Relaxed crystal structures

Ni2In2O7 (Fd-3m), relaxed in r2SCAN:
{"group": "Fd-3m", "origin": 2, "cell": {"a": 9.593}, "sites": [["In", "16d", 0.5, 0.5, 0.5], ["Ni", "16c", 0, 0, 0], ["O", "48f", 0.3303, 0.125, 0.125], ["O", "8b", 0.375, 0.375, 0.375]]}

ZnIn7W12O48 (P1), relaxed in r2SCAN:
{"group": "P1", "cell": {"a": 13.333, "b": 9.53, "c": 9.723, "alpha": 90.09, "beta": 90.09, "gamma": 90.49}, "sites": [["Zn", "1a", 0.1181, 0.2471, 0.035], ["In", "1a", 0.3796, 0.2515, 0.5326], ["In", "1a", 0.885, 0.2508, 0.4718], ["In", "1a", 0.6169, 0.2482, 0.9712], ["In", "1a", 0.8804, 0.7524, 0.9694], ["In", "1a", 0.6209, 0.7498, 0.4687], ["In", "1a", 0.1194, 0.7479, 0.5331], ["In", "1a", 0.3807, 0.7533, 0.0321], ["W", "1a", 0.0011, 0.5195, 0.249], ["W", "1a", 0.5066, 0.9724, 0.7491], ["W", "1a", 0.0132, 0.4729, 0.7554], ["W", "1a", 0.494, 0.0295, 0.2518], ["W", "1a", 0.1421, 0.103, 0.3699], ["W", "1a", 0.3531, 0.39, 0.8873], ["W", "1a", 0.8537, 0.1057, 0.1223], ["W", "1a", 0.6475, 0.3951, 0.6255], ["W", "1a", 0.8608, 0.8898, 0.6175], ["W", "1a", 0.6431, 0.6065, 0.1183], ["W", "1a", 0.1442, 0.9085, 0.8804], ["W", "1a", 0.3529, 0.6085, 0.3805], ["O", "1a", 0.0383, 0.2101, 0.413], ["O", "1a", 0.4621, 0.2946, 0.9331], ["O", "1a", 0.9764, 0.1559, 0.0783], ["O", "1a", 0.5241, 0.3446, 0.5781], ["O", "1a", 0.9639, 0.7809, 0.5768], ["O", "1a", 0.535, 0.704, 0.0745], ["O", "1a", 0.0218, 0.8541, 0.9268], ["O", "1a", 0.4784, 0.6538, 0.421], ["O", "1a", 0.0663, 0.3473, 0.8663], ["O", "1a", 0.4399, 0.1682, 0.3465], ["O", "1a", 0.9429, 0.3869, 0.6247], ["O", "1a", 0.5704, 0.0983, 0.1187], ["O", "1a", 0.9476, 0.6484, 0.1412], ["O", "1a", 0.5639, 0.8364, 0.6541], ["O", "1a", 0.0762, 0.6013, 0.3773], ["O", "1a", 0.433, 0.8987, 0.8826], ["O", "1a", 0.0796, 0.4072, 0.1528], ["O", "1a", 0.4272, 0.0695, 0.6392], ["O", "1a", 0.9015, 0.4217, 0.3258], ["O", "1a", 0.6015, 0.0854, 0.8167], ["O", "1a", 0.9301, 0.5797, 0.8506], ["O", "1a", 0.5711, 0.9299, 0.3624], ["O", "1a", 0.1099, 0.5797, 0.6827], ["O", "1a", 0.3975, 0.9196, 0.1834], ["O", "1a", 0.158, 0.091, 0.9117], ["O", "1a", 0.3318, 0.4302, 0.4219], ["O", "1a", 0.8954, 0.0696, 0.6002], ["O", "1a", 0.6168, 0.4236, 0.1092], ["O", "1a", 0.836, 0.9234, 0.09], ["O", "1a", 0.6679, 0.5732, 0.5826], ["O", "1a", 0.1106, 0.9229, 0.3946], ["O", "1a", 0.3765, 0.5745, 0.9001], ["O", "1a", 0.174, 0.1349, 0.1955], ["O", "1a", 0.321, 0.344, 0.7147], ["O", "1a", 0.8341, 0.1317, 0.3017], ["O", "1a", 0.6618, 0.3812, 0.8064], ["O", "1a", 0.8246, 0.855, 0.7895], ["O", "1a", 0.6783, 0.6516, 0.2887], ["O", "1a", 0.161, 0.8827, 0.7006], ["O", "1a", 0.3321, 0.6282, 0.2011], ["O", "1a", 0.2435, 0.1485, 0.4788], ["O", "1a", 0.2556, 0.3418, 0.9987], ["O", "1a", 0.7677, 0.2057, 0.0229], ["O", "1a", 0.7367, 0.2899, 0.538], ["O", "1a", 0.7605, 0.8503, 0.5047], ["O", "1a", 0.742, 0.6499, 0.0044], ["O", "1a", 0.2327, 0.8111, 0.9771], ["O", "1a", 0.2704, 0.7159, 0.4776]]}

HgIn15O24 (P-1), relaxed in r2SCAN:
{"group": "P-1", "cell": {"a": 8.871, "b": 8.792, "c": 8.809, "alpha": 109.07, "beta": 109.49, "gamma": 109.93}, "sites": [["Hg", "1a", 0, 0, 0], ["In", "1g", 0, 0.5, 0.5], ["In", "1f", 0.5, 0, 0.5], ["In", "1e", 0.5, 0.5, 0], ["In", "2i", 0.7436, 0.2127, 0.965], ["In", "2i", 0.9663, 0.747, 0.2168], ["In", "2i", 0.219, 0.967, 0.7498], ["In", "2i", 0.2512, 0.2845, 0.5339], ["In", "2i", 0.5375, 0.2514, 0.2849], ["In", "2i", 0.2862, 0.5347, 0.2515], ["O", "2i", 0.0318, 0.2734, 0.0414], ["O", "2i", 0.0406, 0.0336, 0.273], ["O", "2i", 0.2959, 0.0431, 0.0316], ["O", "2i", 0.2267, 0.4901, 0.4532], ["O", "2i", 0.4531, 0.227, 0.4896], ["O", "2i", 0.4908, 0.4557, 0.2283], ["O", "2i", 0.2718, 0.2299, 0.7643], ["O", "2i", 0.7688, 0.28, 0.2331], ["O", "2i", 0.227, 0.7622, 0.271], ["O", "2i", 0.4589, 0.0071, 0.728], ["O", "2i", 0.734, 0.4626, 0.0063], ["O", "2i", 0.0075, 0.7381, 0.4651]]}

HgIn31O48 (P-1), relaxed in r2SCAN:
{"group": "P-1", "cell": {"a": 17.668, "b": 8.796, "c": 8.802, "alpha": 109.27, "beta": 109.48, "gamma": 109.7}, "sites": [["Hg", "1a", 0, 0, 0], ["In", "1d", 0.5, 0, 0], ["In", "1g", 0, 0.5, 0.5], ["In", "1h", 0.5, 0.5, 0.5], ["In", "2i", 0.251, -0.0002, 0.5008], ["In", "2i", 0.2499, 0.4978, -0.0007], ["In", "2i", 0.8712, 0.2132, 0.9646], ["In", "2i", 0.9835, 0.7482, 0.2176], ["In", "2i", 0.1107, 0.9669, 0.7506], ["In", "2i", 0.1254, 0.2841, 0.533], ["In", "2i", 0.7666, 0.2513, 0.2844], ["In", "2i", 0.1428, 0.5338, 0.2506], ["In", "2i", 0.3757, 0.2157, 0.9665], ["In", "2i", 0.4827, 0.7486, 0.2152], ["In", "2i", 0.6068, 0.9662, 0.749], ["In", "2i", 0.6252, 0.2844, 0.5347], ["In", "2i", 0.2691, 0.2501, 0.2844], ["In", "2i", 0.6423, 0.5349, 0.2508], ["O", "2i", 0.0154, 0.2734, 0.0412], ["O", "2i", 0.0199, 0.0335, 0.2722], ["O", "2i", 0.1481, 0.0423, 0.0318], ["O", "2i", 0.1132, 0.4891, 0.4524], ["O", "2i", 0.2268, 0.2255, 0.4899], ["O", "2i", 0.2456, 0.4544, 0.2274], ["O", "2i", 0.1357, 0.2276, 0.7622], ["O", "2i", 0.8823, 0.2796, 0.2319], ["O", "2i", 0.1143, 0.7637, 0.2724], ["O", "2i", 0.2328, 0.007, 0.7343], ["O", "2i", 0.8676, 0.4644, 0.0074], ["O", "2i", 0.0046, 0.7383, 0.4659], ["O", "2i", 0.5189, 0.2727, 0.045], ["O", "2i", 0.5228, 0.0368, 0.2728], ["O", "2i", 0.6359, 0.0453, 0.0366], ["O", "2i", 0.6138, 0.4929, 0.4558], ["O", "2i", 0.7273, 0.229, 0.4918], ["O", "2i", 0.7458, 0.4565, 0.2285], ["O", "2i", 0.6364, 0.2299, 0.7666], ["O", "2i", 0.3844, 0.273, 0.229], ["O", "2i", 0.6131, 0.763, 0.2713], ["O", "2i", 0.7283, 0.0081, 0.729], ["O", "2i", 0.367, 0.4612, 0.0068], ["O", "2i", 0.5032, 0.7352, 0.4623]]}

CuIn15O24 (R-3), relaxed in r2SCAN:
{"group": "R-3", "cell": {"a": 14.27, "c": 8.77}, "sites": [["Cu", "3a", 0, 0, 0], ["In", "9e", 0.5, 0, 0], ["In", "18f", 0.7771, 0.0134, 0.9793], ["In", "18f", 0.2281, 0.4902, 0.0198], ["O", "18f", 0.9257, 0.0698, 0.115], ["O", "18f", 0.1683, 0.6032, 0.0597], ["O", "18f", 0.5187, 0.9902, 0.7535], ["O", "18f", 0.3942, 0.3315, 0.0718]]}

HgIn15O24 (P2/c), relaxed in r2SCAN:
{"group": "P2/c", "cell": {"a": 10.173, "b": 10.202, "c": 10.19, "beta": 89.57}, "sites": [["Hg", "2e", 0, 0.4748, 0.25], ["In", "2e", 0, 0.9635, 0.25], ["In", "2f", 0.5, 0.0341, 0.25], ["In", "2f", 0.5, 0.534, 0.25], ["In", "4g", 0.2512, 0.2493, 0.2515], ["In", "4g", 0.2521, 0.7518, 0.252], ["In", "4g", 0.2496, -0.0005, 0.467], ["In", "4g", 0.7462, 0.4987, 0.9653], ["In", "4g", 0.4662, 0.2492, 0.0001], ["In", "4g", 0.9645, 0.7512, 0.5034], ["O", "4g", 0.3839, 0.1522, 0.3907], ["O", "4g", 0.8821, 0.6527, 0.8886], ["O", "4g", 0.8826, 0.8435, 0.1075], ["O", "4g", 0.3843, 0.3443, 0.613], ["O", "4g", 0.1685, 0.3774, 0.3928], ["O", "4g", 0.6558, 0.8895, 0.8817], ["O", "4g", 0.655, 0.6112, 0.117], ["O", "4g", 0.1554, 0.111, 0.6187], ["O", "4g", 0.3911, 0.3825, 0.154], ["O", "4g", 0.8898, 0.8863, 0.6553], ["O", "4g", 0.8864, 0.6216, 0.3456], ["O", "4g", 0.3903, 0.1173, 0.8462]]}

CdIn15O24 (P2/c), relaxed in r2SCAN:
{"group": "P2/c", "cell": {"a": 10.165, "b": 10.183, "c": 10.174, "beta": 89.73}, "sites": [["Cd", "2e", 0, 0.4697, 0.25], ["In", "2e", 0, 0.9646, 0.25], ["In", "2f", 0.5, 0.0342, 0.25], ["In", "2f", 0.5, 0.5338, 0.25], ["In", "4g", 0.2503, 0.2501, 0.2511], ["In", "4g", 0.2513, 0.7511, 0.2515], ["In", "4g", 0.2498, -0.0002, 0.4667], ["In", "4g", 0.7482, 0.4993, 0.966], ["In", "4g", 0.4662, 0.2495, 0.0003], ["In", "4g", 0.9653, 0.7503, 0.5022], ["O", "4g", 0.383, 0.1534, 0.3905], ["O", "4g", 0.8801, 0.6545, 0.8916], ["O", "4g", 0.8825, 0.8445, 0.1085], ["O", "4g", 0.3831, 0.3448, 0.6116], ["O", "4g", 0.162, 0.3828, 0.3884], ["O", "4g", 0.6553, 0.8899, 0.8817], ["O", "4g", 0.6543, 0.6107, 0.1175], ["O", "4g", 0.1551, 0.1107, 0.6184], ["O", "4g", 0.391, 0.3824, 0.1542], ["O", "4g", 0.89, 0.8847, 0.655], ["O", "4g", 0.8876, 0.6206, 0.3454], ["O", "4g", 0.3903, 0.1175, 0.8459]]}

AgWO4 (P-1), relaxed in r2SCAN:
{"group": "P-1", "cell": {"a": 5.043, "b": 6.196, "c": 4.983, "alpha": 90.23, "beta": 92.65, "gamma": 80.65}, "sites": [["Ag", "2i", 0.5036, 0.667, 0.2599], ["W", "2i", 0.0182, 0.1664, 0.2465], ["O", "2i", 0.2239, 0.3398, 0.4024], ["O", "2i", 0.1995, 0.8904, 0.4414], ["O", "2i", 0.7426, 0.3698, 0.0998], ["O", "2i", 0.7954, 0.9219, 0.0475]]}

HgIn15O24 (P1), relaxed in r2SCAN:
{"group": "P1", "cell": {"a": 10.193, "b": 10.188, "c": 10.182, "alpha": 90.2, "beta": 89.81, "gamma": 90.01}, "sites": [["Hg", "1a", 0.2489, 0.4764, -0.0019], ["Hg", "1a", 0.5273, 0.4983, 0.2544], ["In", "1a", 0.2498, 0.247, 0.252], ["In", "1a", 0.2483, 0.2495, 0.7497], ["In", "1a", 0.2492, 0.7545, 0.252], ["In", "1a", 0.249, 0.7522, 0.7476], ["In", "1a", 0.7518, 0.2493, 0.2508], ["In", "1a", 0.7492, 0.2506, 0.7513], ["In", "1a", 0.7508, 0.751, 0.2491], ["In", "1a", 0.75, 0.7498, 0.7487], ["In", "1a", 0.7491, 0.5373, 0.0007], ["In", "1a", 0.2502, 0.9656, -0.0003], ["In", "1a", 0.7513, 0.0356, -0.0005], ["In", "1a", 0.2501, 0.0341, 0.5007], ["In", "1a", 0.7509, 0.9661, 0.5003], ["In", "1a", 0.2481, 0.532, 0.5029], ["In", "1a", 0.7494, 0.4623, 0.4995], ["In", "1a", 0.4678, 0.0002, 0.2503], ["In", "1a", 0.0335, 0.0001, 0.75], ["In", "1a", 0.5347, 0.0004, 0.7504], ["In", "1a", 0.9663, 0.0005, 0.2495], ["In", "1a", 0.963, 0.499, 0.7481], ["In", "1a", 0.034, 0.5006, 0.2516], ["In", "1a", 0.4671, 0.5006, 0.7485], ["In", "1a", -0.0002, 0.2491, 0.4666], ["In", "1a", 0.5013, 0.2469, 0.5361], ["In", "1a", -0.0009, 0.7495, 0.5336], ["In", "1a", 0.5002, 0.7514, 0.4673], ["In", "1a", 0.504, 0.7546, 0.9659], ["In", "1a", -0.0024, 0.752, 0.0322], ["In", "1a", 0.5, 0.249, 0.0354], ["In", "1a", 0.0002, 0.2516, 0.9633], ["O", "1a", 0.39, 0.152, 0.3842], ["O", "1a", 0.1097, 0.1522, 0.6162], ["O", "1a", 0.6105, 0.8446, 0.6174], ["O", "1a", 0.89, 0.8442, 0.3817], ["O", "1a", 0.8898, 0.6553, 0.8804], ["O", "1a", 0.6224, 0.6686, 0.1087], ["O", "1a", 0.1125, 0.3474, 0.117], ["O", "1a", 0.3888, 0.3476, 0.8833], ["O", "1a", 0.1103, 0.845, 0.8819], ["O", "1a", 0.3897, 0.8457, 0.1184], ["O", "1a", 0.8925, 0.1573, 0.1173], ["O", "1a", 0.6085, 0.1564, 0.8833], ["O", "1a", 0.6236, 0.3296, 0.3935], ["O", "1a", 0.8875, 0.3437, 0.6169], ["O", "1a", 0.3891, 0.6546, 0.6178], ["O", "1a", 0.1109, 0.6547, 0.3828], ["O", "1a", 0.3884, 0.3766, 0.1643], ["O", "1a", 0.1069, 0.3787, 0.8316], ["O", "1a", 0.6169, 0.6121, 0.8426], ["O", "1a", 0.8855, 0.6113, 0.1547], ["O", "1a", 0.8829, 0.8892, 0.6543], ["O", "1a", 0.6181, 0.8903, 0.3465], ["O", "1a", 0.1185, 0.1092, 0.3448], ["O", "1a", 0.3822, 0.1097, 0.6565], ["O", "1a", 0.1164, 0.6107, 0.655], ["O", "1a", 0.3776, 0.614, 0.3495], ["O", "1a", 0.8854, 0.3894, 0.3446], ["O", "1a", 0.6169, 0.3889, 0.6578], ["O", "1a", 0.6195, 0.1092, 0.1541], ["O", "1a", 0.8818, 0.1106, 0.845], ["O", "1a", 0.3832, 0.8896, 0.8451], ["O", "1a", 0.1178, 0.89, 0.1544], ["O", "1a", 0.1547, 0.3817, 0.3905], ["O", "1a", 0.3462, 0.3816, 0.6104], ["O", "1a", 0.8441, 0.6165, 0.6074], ["O", "1a", 0.6533, 0.6171, 0.3901], ["O", "1a", 0.6569, 0.8859, 0.887], ["O", "1a", 0.8475, 0.8856, 0.1094], ["O", "1a", 0.3458, 0.1159, 0.1103], ["O", "1a", 0.155, 0.1154, 0.89], ["O", "1a", 0.3485, 0.6228, 0.8865], ["O", "1a", 0.1525, 0.6227, 0.1134], ["O", "1a", 0.6556, 0.3828, 0.111], ["O", "1a", 0.8413, 0.3837, 0.8917], ["O", "1a", 0.8482, 0.1155, 0.3899], ["O", "1a", 0.6558, 0.1151, 0.6135], ["O", "1a", 0.1543, 0.882, 0.6091], ["O", "1a", 0.3463, 0.8824, 0.3913]]}
